Relaxed structures from a DFT study of anatase TiO2 with 1 Mg for Ti and 2 Ta for Ti in 16 formula units; lowest arrangement found, stress-free

They can include metastable forms, forms that only their symmetry keeps from distorting, and reference structures, such as a clean host or a free molecule. Many lattices were held, and may come from another functional. Learned potentials proposed many of the starting structures, and made any amorphous part.

A crystal, started in the anatase structure (MgTa2Ti13O32), loosely relaxed in PBEsol with the lattice free:
{"group": "Pm", "cell": {"a": 7.589, "b": 7.577, "c": 9.647, "beta": 90.01}, "sites": [["Mg", "1a", 0.7522, 0, 0.5052], ["O", "1a", 0.0004, 0, 0.0398], ["O", "1a", 0.0093, 0, 0.4514], ["O", "1a", 0.2472, 0, 0.7073], ["O", "1a", 0.2484, 0, 0.2861], ["O", "1a", 0.491, 0, 0.4544], ["O", "1a", 0.4981, 0, 0.0381], ["O", "1a", 0.7502, 0, 0.7259], ["O", "1a", 0.7523, 0, 0.2842], ["O", "1b", 0.0018, 0.5, 0.455], ["O", "1b", 0.0021, 0.5, 0.0435], ["O", "1b", 0.2492, 0.5, 0.7069], ["O", "1b", 0.2501, 0.5, 0.2923], ["O", "1b", 0.496, 0.5, 0.0418], ["O", "1b", 0.4975, 0.5, 0.4544], ["O", "1b", 0.7487, 0.5, 0.7144], ["O", "1b", 0.749, 0.5, 0.2918], ["O", "2c", 0.0007, 0.252, 0.7948], ["O", "2c", 0.0008, 0.2501, 0.2059], ["O", "2c", 0.2488, 0.2505, 0.9568], ["O", "2c", 0.2492, 0.252, 0.5449], ["O", "2c", 0.4977, 0.2514, 0.7939], ["O", "2c", 0.4989, 0.2522, 0.2044], ["O", "2c", 0.7495, 0.2528, 0.9608], ["O", "2c", 0.7504, 0.2539, 0.5524], ["Ta", "1a", 0.5036, 0, 0.2528], ["Ta", "1b", 0.7501, 0.5, 0.5043], ["Ti", "1a", 0.2451, 0, 0.5023], ["Ti", "1a", 0.9994, 0, 0.2542], ["Ti", "1b", 0.0022, 0.5, 0.2427], ["Ti", "1b", 0.249, 0.5, 0.5018], ["Ti", "1b", 0.4956, 0.5, 0.2442], ["Ti", "2c", 0.2463, 0.25, 0.7506], ["Ti", "2c", 0.4992, 0.2509, 0.9922], ["Ti", "2c", 0.7516, 0.2429, 0.7535], ["Ti", "2c", 0.9995, 0.2466, 0.0009]]}

A crystal, started in the anatase structure (MgTa2Ti13O32), loosely relaxed in PBEsol with the lattice free:
{"group": "Pm", "cell": {"a": 7.597, "b": 7.578, "c": 9.643, "beta": 90.12}, "sites": [["Mg", "1b", 0.0018, 0.5, 0.0032], ["O", "1a", 0.2495, 0, 0.5439], ["O", "1a", 0.2506, 0, 0.9566], ["O", "1a", 0.4968, 0, 0.2091], ["O", "1a", 0.4992, 0, 0.7947], ["O", "1a", 0.7483, 0, 0.9557], ["O", "1a", 0.7495, 0, 0.5413], ["O", "1a", 0.9987, 0, 0.7932], ["O", "1a", 0.9989, 0, 0.2135], ["O", "1b", 0.0015, 0.5, 0.7801], ["O", "1b", 0.2518, 0.5, 0.5407], ["O", "1b", 0.2553, 0.5, 0.9489], ["O", "1b", 0.4966, 0.5, 0.2105], ["O", "1b", 0.4984, 0.5, 0.787], ["O", "1b", 0.7439, 0.5, 0.9511], ["O", "1b", 0.747, 0.5, 0.5366], ["O", "1b", 0.9985, 0.5, 0.2221], ["O", "2c", 0.2489, 0.2485, 0.2947], ["O", "2c", 0.2505, 0.2491, 0.7062], ["O", "2c", 0.4984, 0.2467, 0.4573], ["O", "2c", 0.5, 0.2471, 0.046], ["O", "2c", 0.7471, 0.2467, 0.7043], ["O", "2c", 0.748, 0.2471, 0.2936], ["O", "2c", 0.9997, 0.2486, 0.4619], ["O", "2c", 0.9999, 0.2429, 0.0492], ["Ta", "1b", 0.4959, 0.5, 0.0033], ["Ta", "1b", 0.7549, 0.5, 0.744], ["Ti", "1a", 0.2469, 0, 0.7512], ["Ti", "1a", 0.4982, 0, 0.9976], ["Ti", "1a", 0.7522, 0, 0.7531], ["Ti", "1a", 0.9998, 0, 0.0072], ["Ti", "1b", 0.2451, 0.5, 0.7448], ["Ti", "2c", 0.2461, 0.2485, 0.5006], ["Ti", "2c", 0.4942, 0.2442, 0.2591], ["Ti", "2c", 0.7556, 0.2438, 0.4912], ["Ti", "2c", 0.9997, 0.2541, 0.2436]]}

A crystal, started in the anatase structure (1 Mg, 32 O, 2 Ta and 13 Ti atoms), loosely relaxed in PBEsol with the lattice free:
48
Lattice="7.5788 0.0005 -0.0008 0.0005 7.5985 0.0009 -0.0009 0.0011 9.6348" pbc="T T T"
Ti 3.757 0.014 0.015
O 3.774 1.893 0.43
O 3.768 5.702 0.416
O 7.574 1.832 0.452
O 0.008 5.767 0.455
O 3.774 0.004 1.988
O 3.773 3.789 1.997
O 7.562 3.812 2.091
O 7.561 7.588 2.066
Ti 0.022 5.691 2.317
Ti 3.742 5.678 2.336
Ti 3.773 1.908 2.399
Ta 7.568 1.925 2.408
O 1.89 5.701 2.818
O 5.666 5.702 2.811
O 1.902 1.888 2.855
O 5.649 1.889 2.86
O 3.78 1.882 4.425
O 0.003 5.707 4.424
O 3.765 5.713 4.389
O 7.56 1.888 4.46
Ti 1.883 5.68 4.837
Ta 5.677 5.685 4.821
Ti 1.906 1.915 4.904
Ti 5.64 1.903 4.894
O 1.903 3.802 5.2
O 5.648 3.785 5.219
O 1.888 7.589 5.246
O 5.663 0.003 5.256
O 1.899 1.887 6.817
O 5.66 1.881 6.832
O 1.899 5.702 6.802
O 5.662 5.707 6.835
Ti 1.889 7.577 7.217
Ti 5.663 0.01 7.303
Ti 1.862 3.806 7.275
Ti 5.713 3.783 7.348
O 7.57 3.798 7.498
O 3.778 3.792 7.589
O 3.774 7.594 7.648
O 7.572 7.587 7.651
O 1.895 0.003 9.218
O 5.662 0.004 9.225
O 1.937 3.8 9.165
O 5.621 3.794 9.191
Ti 3.755 3.789 9.576
Mg 7.577 3.807 9.604
Ti 0.008 7.587 9.622

A crystal, started in the anatase structure (MgTa2Ti13O32), loosely relaxed in PBEsol with the lattice free:
{"group": "Pm", "cell": {"a": 7.588, "b": 7.585, "c": 9.646, "beta": 90.04}, "sites": [["Mg", "1a", 0.0014, 0, 0.9987], ["O", "1a", 0.0008, 0, 0.7739], ["O", "1a", 0.0019, 0, 0.222], ["O", "1a", 0.2541, 0, 0.5389], ["O", "1a", 0.255, 0, 0.9471], ["O", "1a", 0.5005, 0, 0.2082], ["O", "1a", 0.501, 0, 0.785], ["O", "1a", 0.7473, 0, 0.9464], ["O", "1a", 0.7501, 0, 0.5365], ["O", "1b", 0.0028, 0.5, 0.7947], ["O", "1b", 0.0031, 0.5, 0.2141], ["O", "1b", 0.2528, 0.5, 0.958], ["O", "1b", 0.253, 0.5, 0.5438], ["O", "1b", 0.4992, 0.5, 0.2083], ["O", "1b", 0.4993, 0.5, 0.7953], ["O", "1b", 0.7495, 0.5, 0.9585], ["O", "1b", 0.7507, 0.5, 0.5407], ["O", "2c", 0.0009, 0.2565, 0.0497], ["O", "2c", 0.002, 0.2524, 0.4611], ["O", "2c", 0.2518, 0.2507, 0.294], ["O", "2c", 0.2519, 0.252, 0.7052], ["O", "2c", 0.5009, 0.2524, 0.4564], ["O", "2c", 0.5013, 0.2513, 0.0452], ["O", "2c", 0.7492, 0.2498, 0.7035], ["O", "2c", 0.7506, 0.2505, 0.2931], ["Ta", "1a", 0.5007, 0, 0.9947], ["Ta", "1b", 0.7524, 0.5, 0.75], ["Ti", "1a", 0.2458, 0, 0.7455], ["Ti", "1a", 0.7611, 0, 0.7465], ["Ti", "1b", 0.0046, 0.5, 0.0133], ["Ti", "1b", 0.2499, 0.5, 0.7482], ["Ti", "1b", 0.4955, 0.5, 0.0062], ["Ti", "2c", 0.0023, 0.2439, 0.2441], ["Ti", "2c", 0.2484, 0.2498, 0.5001], ["Ti", "2c", 0.4974, 0.2507, 0.258], ["Ti", "2c", 0.7571, 0.2463, 0.4917]]}

A crystal, started in the anatase structure (MgTa2Ti13O32), relaxed in PBEsol with the lattice free:
{"group": "P-4m2", "cell": {"a": 7.577, "c": 9.664}, "sites": [["Mg", "1d", 0, 0, 0.5], ["O", "2e", 0, 0, 0.2752], ["O", "2f", 0.5, 0.5, 0.2935], ["O", "2g", 0, 0.5, 0.2858], ["O", "2g", 0, 0.5, 0.7076], ["O", "4j", 0, 0.2523, 0.0385], ["O", "4j", 0, 0.2536, 0.4475], ["O", "4k", 0.2523, 0.5, 0.9574], ["O", "4k", 0.2524, 0.5, 0.5448], ["O", "8l", 0.2512, 0.2513, 0.2045], ["Ta", "2g", 0, 0.5, 0.4951], ["Ti", "1c", 0.5, 0.5, 0.5], ["Ti", "4h", 0.2481, 0.2481, 0], ["Ti", "4j", 0, 0.2424, 0.2467], ["Ti", "4k", 0.2524, 0.5, 0.7574]]}

A crystal, started in the anatase structure (MgTa2Ti13O32), relaxed in r2SCAN+rVV10 with the lattice free:
{"group": "P-4m2", "cell": {"a": 7.585, "c": 9.627}, "sites": [["Mg", "1d", 0, 0, 0.5], ["O", "2e", 0, 0, 0.2761], ["O", "2f", 0.5, 0.5, 0.2928], ["O", "2g", 0, 0.5, 0.2859], ["O", "2g", 0, 0.5, 0.7083], ["O", "4j", 0, 0.252, 0.0383], ["O", "4j", 0, 0.2534, 0.449], ["O", "4k", 0.2521, 0.5, 0.9579], ["O", "4k", 0.2523, 0.5, 0.5441], ["O", "8l", 0.251, 0.2512, 0.2053], ["Ta", "2g", 0, 0.5, 0.4953], ["Ti", "1c", 0.5, 0.5, 0.5], ["Ti", "4h", 0.2479, 0.2479, 0], ["Ti", "4j", 0, 0.242, 0.2477], ["Ti", "4k", 0.2524, 0.5, 0.7574]]}

A crystal, started in the anatase structure (MgTa2Ti13O32), relaxed in LDA with the lattice free:
{"group": "P-4m2", "cell": {"a": 7.521, "c": 9.577}, "sites": [["Mg", "1d", 0, 0, 0.5], ["O", "2e", 0, 0, 0.2754], ["O", "2f", 0.5, 0.5, 0.2929], ["O", "2g", 0, 0.5, 0.2855], ["O", "2g", 0, 0.5, 0.7086], ["O", "4j", 0, 0.2523, 0.0382], ["O", "4j", 0, 0.253, 0.4479], ["O", "4k", 0.2523, 0.5, 0.9581], ["O", "4k", 0.2528, 0.5, 0.5452], ["O", "8l", 0.2511, 0.2515, 0.2048], ["Ta", "2g", 0, 0.5, 0.4956], ["Ti", "1c", 0.5, 0.5, 0.5], ["Ti", "4h", 0.2483, 0.2483, 0], ["Ti", "4j", 0, 0.2425, 0.2466], ["Ti", "4k", 0.2525, 0.5, 0.7575]]}

A crystal, started in the anatase structure (MgTa2Ti13O32), loosely relaxed in PBEsol with the lattice free:
{"group": "C2", "cell": {"a": 10.731, "b": 10.732, "c": 9.634, "beta": 90.02}, "sites": [["Mg", "2a", 0, 0.9994, 0], ["O", "4c", 0.0005, 0.5026, 0.7924], ["O", "4c", 0.0012, 0.7516, 0.7066], ["O", "4c", 0.0013, 0.2545, 0.7055], ["O", "4c", 0.0017, 0.0011, 0.7825], ["O", "4c", 0.1241, 0.6266, 0.0447], ["O", "4c", 0.1242, 0.6277, 0.4557], ["O", "4c", 0.1243, 0.3781, 0.9545], ["O", "4c", 0.1244, 0.379, 0.5421], ["O", "4c", 0.1258, 0.8771, 0.5405], ["O", "4c", 0.126, 0.129, 0.4611], ["O", "4c", 0.1293, 0.8717, 0.9513], ["O", "4c", 0.1298, 0.131, 0.0456], ["O", "4c", 0.2482, 0.5021, 0.7052], ["O", "4c", 0.2487, 0.5024, 0.2927], ["O", "4c", 0.2488, 0.7539, 0.2076], ["O", "4c", 0.2494, 0.2541, 0.214], ["Ta", "4c", 0.1234, 0.125, 0.2476], ["Ti", "2a", 0, 0.5036, 0], ["Ti", "2b", 0, 0.2577, 0.5], ["Ti", "2b", 0, 0.7541, 0.5], ["Ti", "4c", 0.1228, 0.6289, 0.2507], ["Ti", "4c", 0.1248, 0.8764, 0.7536], ["Ti", "4c", 0.126, 0.3791, 0.752], ["Ti", "4c", 0.2474, 0.754, 0.0025], ["Ti", "4c", 0.2499, 0.0013, 0.5082]]}
